Relaxed crystal structures

Sr3In2P4 (C2/c), relaxed in r2SCAN:
{"group": "C2/c", "cell": {"a": 13.454, "b": 10.557, "c": 6.914, "beta": 88.87}, "sites": [["Sr", "4e", 0, 0.0993, 0.25], ["Sr", "8f", 0.1212, 0.3717, 0.5335], ["In", "8f", 0.2023, 0.1231, 0.9063], ["P", "8f", 0.1111, 0.3304, 0.0244], ["P", "8f", 0.1533, 0.0903, 0.556]]}
